Relaxed structures: F-43m BN(110) on Fd-3m C(111)

6 cells of BN(110) on 10 of C(111), with [1-1-2] along [1-21]; the film is strained by +0.6% and −1.4% in the plane and +0.3% along its normal. The learned potential PET-MAD placed the film on the substrate, for up to three pairs of terminations. DFT then relaxed up to 6 Å on each side of the interface, with the rest of the substrate held and the rest of the film rigid, and the same atoms of each slab alone.

The interface (66 B, 140 C, 10 H and 66 N atoms), relaxed in r2SCAN+rVV10:
282
Lattice="0 4.3586 0 -12.5823 0 0 0 0 43.2" pbc="T T F"
H -11.322 0.726 7.422
H -8.806 0.726 7.422
H -6.29 0.726 7.422
H -3.773 0.726 7.422
H -1.257 0.726 7.422
H -12.581 2.905 7.422
H -10.064 2.905 7.422
H -7.548 2.905 7.422
H -5.031 2.905 7.422
H -2.515 2.905 7.422
C -11.324 0.726 8.522
C -8.807 0.726 8.522
C -6.291 0.726 8.522
C -3.774 0.726 8.522
C -1.258 0.726 8.522
C -10.065 2.905 8.522
C -7.549 2.905 8.522
C -5.032 2.905 8.522
C -2.516 2.905 8.522
C 0 2.905 8.522
C -10.065 1.452 9.006
C -7.549 1.452 9.006
C -5.032 1.452 9.006
C -2.516 1.452 9.006
C 0.001 1.452 9.006
C -11.323 3.631 9.006
C -8.807 3.631 9.006
C -6.29 3.631 9.006
C -3.774 3.631 9.006
C -1.258 3.631 9.006
C -10.066 1.452 10.548
C -7.549 1.452 10.548
C -5.033 1.452 10.548
C -2.516 1.452 10.548
C 0 1.452 10.548
C -11.324 3.632 10.548
C -8.807 3.632 10.548
C -6.291 3.632 10.548
C -3.775 3.632 10.548
C -1.258 3.632 10.548
C -10.066 0 11.06
C -7.549 0 11.06
C -5.033 0 11.06
C -2.516 0 11.06
C 0 0 11.06
C -11.324 2.179 11.06
C -8.807 2.179 11.06
C -6.291 2.179 11.06
C -3.774 2.179 11.06
C -1.258 2.179 11.06
C -10.066 0 12.598
C -7.549 0 12.598
C -5.033 0 12.598
C -2.517 0 12.598
C 0 0 12.598
C -11.324 2.179 12.598
C -8.808 2.179 12.598
C -6.291 2.179 12.598
C -3.775 2.179 12.598
C -1.258 2.179 12.598
C -11.324 0.726 13.111
C -8.808 0.726 13.111
C -6.291 0.726 13.111
C -3.775 0.726 13.111
C -1.258 0.726 13.111
C -10.066 2.906 13.111
C -7.549 2.906 13.111
C -5.033 2.906 13.111
C -2.517 2.906 13.111
C 0 2.906 13.111
C -11.324 0.726 14.652
C -8.808 0.726 14.652
C -6.291 0.726 14.652
C -3.775 0.726 14.652
C -1.258 0.726 14.652
C -10.066 2.906 14.652
C -7.549 2.906 14.652
C -5.033 2.906 14.652
C -2.517 2.906 14.652
C 0 2.906 14.652
C -10.066 1.453 15.166
C -7.549 1.453 15.166
C -5.033 1.453 15.166
C -2.517 1.453 15.166
C 0 1.453 15.166
C -11.324 3.632 15.166
C -8.808 3.632 15.166
C -6.291 3.632 15.166
C -3.775 3.632 15.166
C -1.258 3.632 15.166
C -10.066 1.453 16.707
C -7.549 1.453 16.707
C -5.033 1.453 16.707
C -2.517 1.453 16.707
C 0 1.453 16.707
C -11.324 3.632 16.707
C -8.808 3.632 16.707
C -6.291 3.632 16.707
C -3.775 3.632 16.707
C -1.258 3.632 16.707
C -10.066 0 17.221
C -7.549 0 17.221
C -5.033 0 17.221
C -2.517 0 17.221
C 0 0 17.221
C -11.324 2.179 17.221
C -8.808 2.179 17.221
C -6.291 2.179 17.221
C -3.775 2.179 17.221
C -1.258 2.179 17.221
C -0.005 0.004 18.741
C -11.32 2.171 18.749
C -1.248 2.182 18.742
C -7.552 0 18.776
C -5.04 0.001 18.798
C -2.51 0 18.761
C -8.805 2.176 18.754
C -6.293 2.183 18.801
C -3.771 2.179 18.78
C -10.076 4.35 18.75
C -8.825 0.715 19.25
C -12.564 2.907 19.228
C -11.353 0.713 19.272
C -6.301 0.745 19.328
C -3.769 0.717 19.265
C -1.252 0.747 19.261
C -10.056 2.903 19.26
C -7.555 2.905 19.3
C -5.026 2.906 19.319
C -2.5 2.898 19.263
C -12.546 2.927 20.726
C -8.861 0.71 20.756
C -3.743 0.7 20.8
C -1.254 0.76 20.82
C -10.068 2.888 20.796
C -2.456 2.893 20.828
C -11.376 0.695 20.851
C -6.343 0.739 20.928
C -7.588 2.899 20.857
C -5.014 2.906 21.015
C -10.141 1.405 21.235
C -3.676 3.618 21.241
C -1.156 3.677 21.234
C -0.05 1.542 21.318
C -8.813 3.641 21.334
C -4.982 1.365 21.407
C -2.506 1.433 21.362
C -7.713 1.462 21.411
C -11.298 3.554 21.355
C -6.363 3.695 21.426
N -10.227 1.458 22.674
B -1.021 3.577 22.799
N -0.168 2.23 22.919
B -11.199 2.663 22.902
N -8.512 3.916 22.89
B -2.855 1.013 22.952
B -8.745 1.126 22.952
N -4.445 1.131 22.953
B -6.908 3.724 22.983
N -2.478 3.897 23.103
N -6.416 2.397 23.271
B -5.057 2.346 23.414
N -0.207 0.182 24.186
B -0.728 1.607 24.192
N -2.308 1.711 24.25
N -10.672 3.241 24.23
B -9.082 3.189 24.198
B -11.266 0.221 24.328
N -6.483 0.235 24.301
B -4.974 0.257 24.29
N -8.51 1.744 24.312
B -2.866 3.161 24.31
B -6.985 1.684 24.377
N -4.394 3.205 24.358
N -10.687 1.008 25.5
B -9.093 0.994 25.527
N -4.392 0.996 25.55
B -2.813 0.983 25.54
B -11.219 2.448 25.527
N -0.197 2.407 25.515
N -8.585 3.9 25.526
B -0.73 3.854 25.519
N -6.481 2.429 25.643
B -4.94 2.439 25.631
B -7.012 3.876 25.562
N -2.291 3.886 25.567
B -11.209 0.257 26.832
N -6.489 0.256 26.832
B -4.917 0.257 26.832
N -0.198 0.256 26.832
N -8.586 1.709 26.832
B -7.014 1.71 26.832
N -2.295 1.709 26.832
B -0.723 1.71 26.832
N -10.683 3.162 26.832
B -9.111 3.163 26.832
N -4.392 3.162 26.832
B -2.82 3.163 26.832
N -10.683 0.982 28.112
B -9.111 0.984 28.112
N -4.392 0.982 28.112
B -2.82 0.984 28.112
B -11.209 2.437 28.112
N -6.489 2.435 28.112
B -4.917 2.437 28.112
N -0.198 2.435 28.112
N -8.586 3.888 28.112
B -7.014 3.89 28.112
N -2.295 3.888 28.112
B -0.723 3.89 28.112
B -11.209 0.257 29.392
N -6.489 0.256 29.392
B -4.917 0.257 29.392
N -0.198 0.256 29.392
N -8.586 1.709 29.392
B -7.014 1.71 29.392
N -2.295 1.709 29.392
B -0.723 1.71 29.392
N -10.683 3.162 29.392
B -9.111 3.163 29.392
N -4.392 3.162 29.392
B -2.82 3.163 29.392
N -10.683 0.982 30.673
B -9.111 0.984 30.673
N -4.392 0.982 30.673
B -2.82 0.984 30.673
B -11.209 2.437 30.673
N -6.489 2.435 30.673
B -4.917 2.437 30.673
N -0.198 2.435 30.673
N -8.586 3.888 30.673
B -7.014 3.89 30.673
N -2.295 3.888 30.673
B -0.723 3.89 30.673
B -11.209 0.257 31.953
N -6.489 0.256 31.953
B -4.917 0.257 31.953
N -0.198 0.256 31.953
N -8.586 1.709 31.953
B -7.014 1.71 31.953
N -2.295 1.709 31.953
B -0.723 1.71 31.953
N -10.683 3.162 31.953
B -9.111 3.163 31.953
N -4.392 3.162 31.953
B -2.82 3.163 31.953
N -10.684 0.981 33.224
B -9.113 0.98 33.207
N -4.393 0.981 33.224
B -2.822 0.98 33.207
B -11.21 2.433 33.207
N -6.49 2.433 33.224
B -4.919 2.433 33.207
N -0.199 2.433 33.224
N -8.587 3.886 33.224
B -7.016 3.886 33.207
N -2.296 3.886 33.224
B -0.725 3.886 33.207
B -11.211 0.254 34.549
N -6.478 0.27 34.53
B -4.92 0.254 34.549
N -0.187 0.27 34.53
N -8.575 1.723 34.53
B -7.017 1.706 34.549
N -2.284 1.723 34.53
B -0.726 1.706 34.549
N -10.672 3.176 34.53
B -9.114 3.159 34.549
N -4.381 3.176 34.53
B -2.823 3.159 34.549
B -9.223 0.829 35.561
B -2.931 0.829 35.561
B -11.32 2.282 35.561
B -5.029 2.282 35.561
B -7.125 3.735 35.561
B -0.834 3.735 35.561
N -10.647 1.02 35.783
N -4.356 1.02 35.783
N -6.453 2.473 35.783
N -0.162 2.473 35.783
N -8.55 3.926 35.783
N -2.259 3.926 35.783

The slab of Fd-3m C(111) alone (140 C and 10 H atoms), relaxed in r2SCAN+rVV10:
150
Lattice="0 4.3586 0 -12.5823 0 0 0 0 28" pbc="T T F"
H -11.322 0.726 7.018
H -8.806 0.726 7.018
H -6.29 0.726 7.018
H -3.773 0.726 7.018
H -1.257 0.726 7.018
H -12.581 2.905 7.018
H -10.064 2.905 7.018
H -7.548 2.905 7.018
H -5.031 2.905 7.018
H -2.515 2.905 7.018
C -11.324 0.726 8.118
C -8.807 0.726 8.118
C -6.291 0.726 8.118
C -3.774 0.726 8.118
C -1.258 0.726 8.118
C -10.065 2.905 8.118
C -7.549 2.905 8.118
C -5.032 2.905 8.118
C -2.516 2.905 8.118
C 0 2.905 8.118
C -10.065 1.452 8.602
C -7.549 1.452 8.602
C -5.032 1.452 8.602
C -2.516 1.452 8.602
C 0.001 1.452 8.602
C -11.323 3.631 8.602
C -8.807 3.631 8.602
C -6.29 3.631 8.602
C -3.774 3.631 8.602
C -1.258 3.631 8.602
C -10.066 1.452 10.144
C -7.549 1.452 10.144
C -5.033 1.452 10.144
C -2.516 1.452 10.144
C 0 1.452 10.144
C -11.324 3.632 10.144
C -8.807 3.632 10.144
C -6.291 3.632 10.144
C -3.775 3.632 10.144
C -1.258 3.632 10.144
C -10.066 0 10.656
C -7.549 0 10.656
C -5.033 0 10.656
C -2.516 0 10.656
C 0 0 10.656
C -11.324 2.179 10.656
C -8.807 2.179 10.656
C -6.291 2.179 10.656
C -3.774 2.179 10.656
C -1.258 2.179 10.656
C -10.066 0 12.194
C -7.549 0 12.194
C -5.033 0 12.194
C -2.517 0 12.194
C 0 0 12.194
C -11.324 2.179 12.194
C -8.808 2.179 12.194
C -6.291 2.179 12.194
C -3.775 2.179 12.194
C -1.258 2.179 12.194
C -11.324 0.726 12.708
C -8.808 0.726 12.708
C -6.291 0.726 12.708
C -3.775 0.726 12.708
C -1.258 0.726 12.708
C -10.066 2.906 12.708
C -7.549 2.906 12.708
C -5.033 2.906 12.708
C -2.517 2.906 12.708
C 0 2.906 12.708
C -11.324 0.726 14.249
C -8.808 0.726 14.249
C -6.291 0.726 14.249
C -3.775 0.726 14.249
C -1.258 0.726 14.249
C -10.066 2.906 14.249
C -7.549 2.906 14.249
C -5.033 2.906 14.249
C -2.517 2.906 14.249
C 0 2.906 14.249
C -10.066 1.453 14.762
C -7.549 1.453 14.762
C -5.033 1.453 14.762
C -2.517 1.453 14.762
C 0 1.453 14.762
C -11.324 3.632 14.762
C -8.808 3.632 14.762
C -6.291 3.632 14.762
C -3.775 3.632 14.762
C -1.258 3.632 14.762
C -10.066 1.453 16.303
C -7.549 1.453 16.303
C -5.033 1.453 16.303
C -2.517 1.453 16.303
C 0 1.453 16.303
C -11.324 3.632 16.303
C -8.808 3.632 16.303
C -6.291 3.632 16.303
C -3.775 3.632 16.303
C -1.258 3.632 16.303
C -10.066 0 16.817
C -7.549 0 16.817
C -5.033 0 16.817
C -2.517 0 16.817
C 0 0 16.817
C -11.324 2.179 16.817
C -8.808 2.179 16.817
C -6.291 2.179 16.817
C -3.775 2.179 16.817
C -1.258 2.179 16.817
C -11.318 2.178 18.374
C -8.8 2.179 18.374
C -6.284 2.176 18.373
C -3.769 2.178 18.374
C -1.253 2.178 18.374
C -12.575 4.358 18.373
C -10.059 4.354 18.374
C -7.546 4.356 18.373
C -5.028 4.357 18.374
C -2.511 4.357 18.374
C -11.317 0.724 18.857
C -8.803 0.726 18.858
C -6.287 0.722 18.856
C -3.769 0.724 18.857
C -1.252 0.724 18.856
C -12.577 2.904 18.856
C -10.059 2.901 18.858
C -7.541 2.903 18.857
C -5.027 2.904 18.856
C -2.511 2.904 18.856
C -11.32 0.719 20.543
C -8.806 0.717 20.544
C -6.289 0.719 20.544
C -3.771 0.716 20.544
C -1.257 0.718 20.542
C -12.579 2.896 20.542
C -10.064 2.899 20.545
C -7.546 2.897 20.544
C -5.032 2.896 20.544
C -2.513 2.898 20.543
C -12.58 1.442 20.811
C -10.062 1.445 20.811
C -7.548 1.443 20.812
C -5.029 1.442 20.811
C -2.515 1.444 20.811
C -11.323 3.624 20.811
C -8.805 3.622 20.811
C -6.289 3.623 20.812
C -3.773 3.62 20.811
C -1.255 3.623 20.81

The strained slab of F-43m BN(110) alone (66 B and 66 N atoms), relaxed in r2SCAN+rVV10:
132
Lattice="0 4.3586 0 -12.5823 0 0 0 0 25.92" pbc="T T F"
N -10.86 0.925 6.569
N -4.569 0.928 6.569
N -6.666 2.381 6.568
N -0.376 2.38 6.566
N -8.762 3.833 6.563
N -2.47 3.834 6.569
B -9.428 0.742 6.779
B -3.138 0.744 6.781
B -11.527 2.195 6.774
B -5.237 2.196 6.781
B -7.331 3.65 6.776
B -1.04 3.65 6.779
B -11.427 0.155 7.796
N -6.689 0.178 7.815
B -5.134 0.161 7.797
N -0.399 0.181 7.815
N -8.788 1.63 7.819
B -7.232 1.611 7.795
N -2.495 1.632 7.817
B -0.941 1.611 7.793
N -10.885 3.08 7.814
B -9.328 3.065 7.792
N -4.591 3.087 7.814
B -3.035 3.065 7.796
N -10.895 0.893 9.128
B -9.324 0.889 9.138
N -4.604 0.898 9.13
B -3.033 0.893 9.136
B -11.422 2.345 9.137
N -6.698 2.347 9.127
N -0.411 2.344 9.127
B -5.128 2.35 9.134
N -8.796 3.796 9.128
B -7.226 3.798 9.136
N -2.503 3.801 9.129
B -0.932 3.798 9.135
B -11.417 0.171 10.402
N -6.698 0.17 10.402
B -5.126 0.171 10.402
N -0.406 0.17 10.402
N -8.795 1.623 10.402
B -7.223 1.624 10.402
N -2.503 1.623 10.402
B -0.932 1.624 10.402
N -10.892 3.076 10.402
B -9.32 3.077 10.402
N -4.601 3.076 10.402
B -3.029 3.077 10.402
N -10.892 0.896 11.682
B -9.32 0.898 11.682
N -4.601 0.896 11.682
B -3.029 0.898 11.682
N -6.698 2.349 11.682
N -0.406 2.349 11.682
B -11.417 2.351 11.682
B -5.126 2.351 11.682
N -8.795 3.802 11.682
B -7.223 3.804 11.682
N -2.503 3.802 11.682
B -0.932 3.804 11.682
B -11.417 0.171 12.962
N -6.698 0.17 12.962
B -5.126 0.171 12.962
N -0.406 0.17 12.962
N -8.795 1.623 12.962
B -7.223 1.624 12.962
N -2.503 1.623 12.962
B -0.932 1.624 12.962
N -10.892 3.076 12.962
B -9.32 3.077 12.962
N -4.601 3.076 12.962
B -3.029 3.077 12.962
N -10.892 0.896 14.243
B -9.32 0.898 14.242
N -4.601 0.896 14.243
B -3.029 0.898 14.242
N -6.698 2.349 14.243
N -0.406 2.349 14.243
B -11.417 2.351 14.242
B -5.126 2.351 14.242
N -8.795 3.802 14.243
B -7.223 3.804 14.242
N -2.503 3.802 14.243
B -0.932 3.804 14.242
B -11.417 0.171 15.523
N -6.698 0.17 15.523
B -5.126 0.171 15.523
N -0.406 0.17 15.523
N -8.795 1.623 15.523
B -7.223 1.624 15.523
N -2.503 1.623 15.523
B -0.932 1.624 15.523
N -10.892 3.076 15.523
B -9.32 3.077 15.523
N -4.601 3.076 15.523
B -3.029 3.077 15.523
N -10.892 0.895 16.794
B -9.321 0.894 16.777
N -4.601 0.895 16.794
B -3.03 0.894 16.777
B -11.418 2.347 16.777
N -6.698 2.348 16.794
B -5.127 2.347 16.777
N -0.407 2.348 16.794
N -8.795 3.8 16.794
B -7.224 3.8 16.777
N -2.504 3.8 16.794
B -0.933 3.8 16.777
B -11.419 0.168 18.119
N -6.686 0.184 18.099
B -5.128 0.168 18.119
N -0.395 0.184 18.099
N -8.783 1.637 18.099
B -7.225 1.621 18.119
N -2.492 1.637 18.099
B -0.934 1.621 18.119
N -10.88 3.09 18.099
B -9.322 3.074 18.119
N -4.589 3.09 18.099
B -3.031 3.074 18.119
B -9.431 0.744 19.131
B -3.14 0.744 19.131
B -11.528 2.196 19.131
B -5.237 2.196 19.131
B -7.334 3.649 19.131
B -1.043 3.649 19.131
N -10.855 0.934 19.353
N -4.564 0.934 19.353
N -6.661 2.387 19.353
N -0.37 2.387 19.353
N -8.758 3.84 19.353
N -2.467 3.84 19.353
